Relaxed crystal structures

SnGeSe2 (Pmc21), relaxed in optB86b-vdW:
{"group": "Pmc2_1", "cell": {"a": 4.018, "b": 4.446, "c": 11.245}, "sites": [["Sn", "2a", 0, 0.1486, 0], ["Ge", "2b", 0.5, 0.3691, 0.2357], ["Se", "2a", 0, 0.2505, 0.7507], ["Se", "2b", 0.5, 0.2772, 0.4597]]}

SnGeS2 (Pmc21), relaxed in optB86b-vdW:
{"group": "Pmc2_1", "cell": {"a": 3.837, "b": 4.32, "c": 10.861}, "sites": [["Sn", "2a", 0, 0.1326, 0], ["Ge", "2b", 0.5, 0.3819, 0.2377], ["S", "2a", 0, 0.252, 0.7543], ["S", "2b", 0.5, 0.2817, 0.4565]]}

GeS (Pnma), relaxed in optB86b-vdW:
{"group": "Pnma", "cell": {"a": 10.522, "b": 3.678, "c": 4.279}, "sites": [["Ge", "4c", 0.122, 0.25, 0.1262], ["S", "4c", 0.8506, 0.25, 0.4966]]}

PbGeSe2 (Pmc21), relaxed in optB86b-vdW:
{"group": "Pmc2_1", "cell": {"a": 4.149, "b": 4.319, "c": 12.173}, "sites": [["Pb", "2a", 0, -0.0238, 0], ["Ge", "2b", 0.5, 0.5392, 0.2578], ["Se", "2a", 0, 0.0577, 0.7434], ["Se", "2b", 0.5, 0.5136, 0.4698]]}

SnSiSe2 (Pmc21), relaxed in optB86b-vdW:
{"group": "Pmc2_1", "cell": {"a": 3.892, "b": 4.489, "c": 10.992}, "sites": [["Sn", "2a", 0, 0.1411, 0], ["Si", "2b", 0.5, 0.3752, 0.2188], ["Se", "2a", 0, 0.2694, 0.7314], ["Se", "2b", 0.5, 0.2845, 0.4357]]}

PbGeS2 (Pmc21), relaxed in optB86b-vdW:
{"group": "Pmc2_1", "cell": {"a": 3.919, "b": 4.271, "c": 11.1}, "sites": [["Pb", "2a", 0, 0.1463, 0], ["Ge", "2b", 0.5, 0.3832, 0.2352], ["S", "2a", 0, 0.2523, 0.7408], ["S", "2b", 0.5, 0.3048, 0.4454]]}

SnGeS2 (Pmc21), relaxed in r2SCAN:
{"group": "Pmc2_1", "cell": {"a": 3.775, "b": 4.557, "c": 10.983}, "sites": [["Sn", "2a", 0, 0.1158, 0], ["Ge", "2b", 0.5, 0.3909, 0.2439], ["S", "2a", 0, 0.2662, 0.7633], ["S", "2b", 0.5, 0.2698, 0.4571]]}

GeSe (Pnma), relaxed in optB86b-vdW:
{"group": "Pnma", "cell": {"a": 10.94, "b": 3.88, "c": 4.381}, "sites": [["Ge", "4c", 0.1223, 0.25, 0.1104], ["Se", "4c", 0.8548, 0.25, 0.4964]]}
